Relaxed structures from a DFT study of C on S's site in free-standing monolayer 1T-ZrS2

They can include metastable forms and reference structures, such as a clean host or a free molecule. Learned potentials proposed many of the starting structures, and made any amorphous part.

A slab (CS127Zr64, charge -2), relaxed in r2SCAN+rVV10:
192
Lattice="29.4268 0 0 -14.7134 25.4843 0 0 0 19" pbc="T T F"
S 1.908 1.022 7.962
S 5.548 1.044 8.046
S 23.88 1.044 8.044
S 27.52 1.023 7.962
S 7.379 4.245 8.046
S 22.049 4.245 8.043
S 0 4.327 7.962
S 3.698 4.259 7.995
S 25.729 4.259 7.995
S -1.838 7.469 8.046
S 1.839 7.468 8.046
S 5.527 7.452 8.045
S 23.901 7.452 8.043
S 12.862 20.158 8.043
S 16.565 20.159 8.042
S -11.004 23.344 8.045
S 11.005 23.344 8.044
S 14.714 23.338 7.995
S 9.21 1.049 8.098
S 20.217 1.049 8.092
S 12.878 1.051 8.117
S 16.547 1.05 8.113
S 11.043 4.239 8.083
S 14.712 4.239 8.09
S 18.383 4.239 8.078
S 9.203 7.437 8.059
S 12.877 7.43 8.071
S 16.549 7.429 8.068
S 20.224 7.435 8.052
S -3.672 10.637 8.094
S 0 10.639 8.107
S 3.674 10.636 8.095
S 7.354 10.629 8.081
S 11.034 10.622 8.071
S 14.712 10.618 8.064
S 18.392 10.62 8.06
S 22.075 10.628 8.071
S -5.507 13.814 8.109
S -1.835 13.817 8.135
S 1.836 13.816 8.134
S 5.51 13.813 8.114
S 9.189 13.808 8.089
S 12.869 13.803 8.068
S 16.554 13.803 8.06
S 20.239 13.808 8.076
S -7.342 16.993 8.108
S -3.669 16.995 8.145
S 3.67 16.994 8.143
S 7.344 16.991 8.112
S 11.024 16.987 8.078
S 14.712 16.982 8.052
S 18.402 16.988 8.07
S -9.177 20.171 8.091
S -5.504 20.173 8.133
S 5.505 20.172 8.131
S 9.178 20.169 8.092
S -7.338 23.351 8.107
S -3.669 23.353 8.136
S -0.001 23.352 8.144
S 3.669 23.351 8.131
S 7.339 23.35 8.102
S 0 16.995 8.157
S -1.835 20.173 8.157
S 1.834 20.172 8.155
Zr 5.442 3.186 9.441
Zr 23.985 3.186 9.439
Zr -3.64 6.306 9.44
Zr 3.641 6.305 9.441
Zr -12.912 22.364 9.439
Zr 12.913 22.364 9.439
Zr 3.633 0.026 9.477
Zr 7.329 0.012 9.54
Zr 22.099 0.012 9.534
Zr 25.794 0.026 9.476
Zr 0.001 0.207 9.509
Zr -1.66 3.083 9.508
Zr 1.661 3.083 9.508
Zr 9.164 3.181 9.522
Zr 12.866 3.185 9.538
Zr 16.562 3.185 9.533
Zr 20.263 3.181 9.516
Zr 0 6.319 9.477
Zr 7.33 6.356 9.476
Zr 11.023 6.364 9.507
Zr 14.714 6.368 9.517
Zr 18.405 6.364 9.503
Zr 22.097 6.356 9.473
Zr -5.497 9.532 9.514
Zr -1.835 9.526 9.54
Zr 1.836 9.526 9.538
Zr 5.498 9.531 9.519
Zr 9.183 9.55 9.506
Zr 20.244 9.55 9.496
Zr 12.87 9.554 9.507
Zr 16.557 9.554 9.501
Zr -7.352 12.735 9.524
Zr 7.352 12.735 9.535
Zr 11.032 12.744 9.517
Zr 14.714 12.747 9.501
Zr 18.395 12.744 9.502
Zr -9.2 15.936 9.522
Zr 9.2 15.936 9.533
Zr 12.875 15.942 9.503
Zr 16.553 15.942 9.497
Zr -11.046 19.143 9.513
Zr 11.047 19.143 9.517
Zr 14.714 19.144 9.473
Zr -9.22 22.318 9.538
Zr 9.221 22.318 9.535
Zr 11.022 0.005 9.563
Zr 14.714 0.003 9.571
Zr 18.405 0.005 9.556
Zr -3.676 12.728 9.559
Zr 0 12.724 9.571
Zr 3.677 12.728 9.56
Zr -5.52 15.926 9.567
Zr -1.84 15.921 9.594
Zr 1.84 15.922 9.592
Zr 5.521 15.926 9.569
Zr -7.367 19.122 9.555
Zr -3.684 19.115 9.593
Zr 0 19.113 9.605
Zr 3.684 19.116 9.59
Zr 7.367 19.122 9.556
Zr -5.533 22.308 9.572
Zr -1.844 22.303 9.594
Zr 1.845 22.303 9.59
Zr 5.534 22.308 9.567
C 0.001 2.124 10.303
S 3.67 2.117 10.912
S 7.336 2.143 10.942
S 22.09 2.142 10.937
S 25.756 2.118 10.912
S -1.83 5.305 10.913
S 1.83 5.305 10.912
S 5.502 5.301 10.907
S 9.185 5.319 10.944
S 20.242 5.318 10.939
S 23.924 5.301 10.906
S -3.686 8.469 10.939
S 3.685 8.468 10.94
S 7.359 8.481 10.943
S 11.035 8.495 10.948
S 14.715 8.499 10.949
S 18.394 8.496 10.941
S 22.066 8.482 10.936
S 12.879 11.68 10.949
S 16.552 11.68 10.942
S 20.223 11.673 10.949
S 14.715 14.867 10.941
S 18.382 14.863 10.948
S 12.888 18.056 10.939
S 16.54 18.055 10.936
S -11.061 21.243 10.937
S 11.061 21.245 10.938
S 14.713 21.254 10.906
S -12.873 24.432 10.912
S 12.873 24.432 10.912
S 11.029 2.139 10.981
S 14.715 2.139 10.988
S 18.398 2.137 10.975
S 12.871 5.32 10.963
S 16.557 5.32 10.96
S 0 8.487 10.956
S -5.53 11.669 10.972
S -1.845 11.672 10.997
S 1.845 11.672 10.996
S 5.527 11.668 10.977
S 9.203 11.673 10.962
S -7.372 14.858 10.978
S -3.688 14.858 11.014
S 0.001 14.859 11.027
S 3.688 14.858 11.014
S 7.37 14.859 10.987
S 11.046 14.864 10.96
S -9.211 18.047 10.97
S -5.53 18.047 11.013
S -1.843 18.049 11.038
S 1.844 18.049 11.037
S 5.529 18.048 11.013
S 9.211 18.05 10.975
S -7.368 21.235 10.995
S -3.684 21.24 11.027
S 0.001 21.242 11.037
S 3.685 21.241 11.023
S 7.368 21.237 10.993
S -9.203 24.426 10.956
S -5.523 24.432 10.998
S -1.84 24.434 11.017
S 1.843 24.434 11.013
S 5.523 24.432 10.992
S 9.202 24.426 10.953
